Relaxed structures: Sc3MnC3

Films of Sc3MnC3 with (001) faces were cut to different thicknesses. Each has the bulk's composition, and bare surfaces. Indices refer to the conventional cell of the ordered crystal (Cmcm). The in-plane lattice was held at the bulk's, and all atoms relaxed.

Sc3MnC3 (Cmcm), relaxed in PBEsol:
{"group": "Cmcm", "cell": {"a": 7.996, "b": 9.544, "c": 4.662}, "sites": [["C", "4c", 0, 0.1228, 0.25], ["C", "8g", 0.2079, 0.376, 0.25], ["Mn", "4c", 0, 0.3083, 0.25], ["Sc", "4c", 0, 0.1087, 0.75], ["Sc", "8g", 0.2162, 0.3798, 0.75]]}

The (001) surface of Sc3MnC3 (Cmcm), 4.7 Å film, relaxed in r2SCAN:
14
Lattice="6.2836 -0.0226 0 -1.1235 6.1824 0 0 0 15.3311" pbc="T T F"
C 2.438 0.996 6.44
C 4.607 3.585 6.44
C 5.352 0.758 6.539
Sc -0.363 5.545 6.484
Sc 0.555 2.462 6.605
Sc 2.834 5.181 6.605
Mn 3.999 1.891 6.652
Sc 2.326 0.978 8.727
Sc 4.605 3.698 8.727
Mn 1.161 4.269 8.679
Sc 5.523 0.614 8.848
C -0.192 5.402 8.792
C 0.553 2.575 8.891
C 2.722 5.164 8.891

The (001) surface of Sc3MnC3 (Cmcm), 4.7 Å film, relaxed in PBEsol:
14
Lattice="6.2257 0.0004 0 -1.0907 6.1294 0 0 0 15.3311" pbc="T T F"
C 2.413 0.979 6.45
C 4.594 3.582 6.45
Sc -0.331 5.493 6.497
C 5.31 0.768 6.551
Sc 0.552 2.442 6.615
Sc 2.827 5.158 6.615
Mn 3.961 1.898 6.678
Sc 2.308 0.972 8.716
Sc 4.583 3.687 8.716
Mn 1.174 4.232 8.654
Sc 5.466 0.636 8.834
C -0.175 5.362 8.78
C 0.541 2.547 8.881
C 2.722 5.151 8.881

The (001) surface of Sc3MnC3 (Cmcm), 7.0 Å film, relaxed in r2SCAN:
21
Lattice="6.2836 -0.0226 0 -1.1235 6.1824 0 0 0 17.6623" pbc="T T F"
C 2.443 1.019 6.435
C 4.584 3.576 6.435
C 5.356 0.755 6.482
Sc -0.347 5.532 6.52
Mn 4.008 1.884 6.556
Sc 0.576 2.464 6.59
Sc 2.836 5.161 6.59
Sc 5.457 0.67 8.831
Sc 2.389 1.015 8.831
C 0.563 2.557 8.831
Sc 4.58 3.63 8.831
Mn 1.141 4.285 8.831
C 2.741 5.157 8.831
C -0.228 5.432 8.831
Mn 4.008 1.884 11.106
Sc 0.576 2.464 11.072
Sc 2.836 5.161 11.072
Sc -0.347 5.532 11.142
C 5.356 0.755 11.181
C 2.443 1.019 11.227
C 4.584 3.576 11.227

The (001) surface of Sc3MnC3 (Cmcm), 7.0 Å film, relaxed in PBEsol:
21
Lattice="6.2257 0.0004 0 -1.0907 6.1294 0 0 0 17.6623" pbc="T T F"
C 2.415 1 6.448
C 4.574 3.577 6.448
C 5.311 0.766 6.498
Sc -0.323 5.486 6.544
Mn 3.966 1.893 6.58
Sc 0.572 2.443 6.612
Sc 2.83 5.139 6.612
Sc 5.402 0.69 8.831
Sc 2.374 1.016 8.831
C 0.554 2.523 8.831
Sc 4.55 3.615 8.831
Mn 1.157 4.246 8.831
C 2.748 5.143 8.831
C -0.204 5.386 8.831
Mn 3.966 1.893 11.082
Sc 0.572 2.443 11.05
Sc 2.83 5.139 11.05
Sc -0.323 5.486 11.118
C 5.311 0.766 11.165
C 2.415 1 11.214
C 4.574 3.577 11.214

The (001) surface of Sc3MnC3 (Cmcm), 9.3 Å film, relaxed in r2SCAN:
28
Lattice="6.2836 -0.0226 0 -1.1235 6.1824 0 0 0 19.9934" pbc="T T F"
C 2.445 1.021 6.415
C 4.583 3.573 6.415
C 5.357 0.753 6.479
Sc -0.354 5.537 6.489
Mn 4.005 1.886 6.562
Sc 0.572 2.457 6.575
Sc 2.841 5.166 6.575
Sc 5.475 0.655 8.846
Sc 2.375 1.014 8.815
C 0.58 2.571 8.814
Sc 4.578 3.644 8.815
Mn 1.149 4.278 8.817
C 2.73 5.138 8.814
C -0.212 5.418 8.792
Sc -0.315 5.505 11.148
C 5.372 0.741 11.202
C 2.43 1.022 11.179
Mn 4.011 1.881 11.176
Sc 0.582 2.516 11.178
C 4.58 3.589 11.179
Sc 2.785 5.146 11.178
Sc 2.319 0.994 13.419
Sc 4.588 3.703 13.419
Mn 1.155 4.274 13.431
Sc 5.514 0.622 13.504
C -0.197 5.406 13.515
C 0.577 2.586 13.579
C 2.715 5.138 13.579

The (001) surface of Sc3MnC3 (Cmcm), 9.3 Å film, relaxed in PBEsol:
28
Lattice="6.2257 0.0004 0 -1.0907 6.1294 0 0 0 19.9934" pbc="T T F"
C 2.417 1.002 6.438
C 4.573 3.575 6.438
C 5.313 0.765 6.516
Sc -0.329 5.491 6.532
Mn 3.963 1.896 6.603
Sc 0.567 2.434 6.611
Sc 2.838 5.145 6.611
Sc 2.361 1.01 8.825
C 0.567 2.535 8.826
Sc 4.555 3.628 8.825
Mn 1.17 4.235 8.815
C 2.738 5.127 8.826
C -0.187 5.372 8.803
Sc 5.425 0.671 8.858
Sc -0.29 5.459 11.136
C 5.322 0.758 11.191
C 2.397 1.003 11.168
Mn 3.965 1.894 11.179
Sc 0.58 2.501 11.168
C 4.568 3.595 11.168
Sc 2.774 5.12 11.168
Sc 2.297 0.985 13.383
Sc 4.568 3.695 13.383
Mn 1.172 4.234 13.391
Sc 5.464 0.639 13.462
C -0.178 5.365 13.478
C 0.562 2.555 13.556
C 2.718 5.128 13.556

The (001) surface of Sc3MnC3 (Cmcm), 11.7 Å film, relaxed in r2SCAN:
35
Lattice="6.2836 -0.0226 0 -1.1235 6.1824 0 0 0 22.3246" pbc="T T F"
C 2.443 1.022 6.409
C 4.582 3.575 6.409
C 5.356 0.755 6.474
Sc -0.352 5.536 6.486
Mn 4.005 1.886 6.552
Sc 0.574 2.458 6.566
Sc 2.84 5.164 6.566
Sc 5.475 0.654 8.829
Sc 2.368 1.008 8.806
C 0.583 2.571 8.805
Sc 4.582 3.652 8.806
Mn 1.149 4.278 8.794
C 2.731 5.135 8.805
C -0.217 5.423 8.794
C 5.368 0.744 11.162
C 2.437 1.048 11.162
Mn 4.01 1.882 11.162
Sc 0.584 2.502 11.162
C 4.555 3.577 11.162
Sc 2.8 5.146 11.162
Sc -0.321 5.51 11.162
Sc 5.475 0.654 13.496
Sc 2.368 1.008 13.519
C 0.583 2.571 13.52
Sc 4.582 3.652 13.519
Mn 1.149 4.278 13.531
C 2.731 5.135 13.52
C -0.217 5.423 13.531
Mn 4.005 1.886 15.772
Sc 0.574 2.458 15.759
Sc 2.84 5.164 15.759
Sc -0.352 5.536 15.839
C 5.356 0.755 15.851
C 2.443 1.022 15.916
C 4.582 3.575 15.916

The (001) surface of Sc3MnC3 (Cmcm), 11.7 Å film, relaxed in PBEsol:
35
Lattice="6.2257 0.0004 0 -1.0907 6.1294 0 0 0 22.3246" pbc="T T F"
C 2.412 1.004 6.441
C 4.569 3.579 6.441
C 5.309 0.769 6.519
Sc -0.33 5.492 6.536
Mn 3.961 1.897 6.599
Sc 0.568 2.438 6.614
Sc 2.834 5.144 6.614
Sc 2.357 1.007 8.828
C 0.571 2.536 8.83
Sc 4.556 3.633 8.828
Mn 1.166 4.239 8.799
C 2.738 5.123 8.83
C -0.192 5.377 8.814
Sc 5.422 0.673 8.852
C 5.325 0.755 11.162
C 2.406 1.028 11.162
Mn 3.969 1.891 11.162
Sc 0.582 2.478 11.162
C 4.545 3.581 11.162
Sc 2.797 5.123 11.162
Sc -0.292 5.46 11.162
Sc 5.422 0.673 13.472
Sc 2.357 1.007 13.497
C 0.571 2.536 13.495
Sc 4.556 3.633 13.497
Mn 1.166 4.239 13.525
C 2.738 5.123 13.495
C -0.192 5.377 13.511
Mn 3.961 1.897 15.726
Sc 0.568 2.438 15.711
Sc 2.834 5.144 15.711
C 5.309 0.769 15.806
Sc -0.33 5.492 15.788
C 2.412 1.004 15.883
C 4.569 3.579 15.883
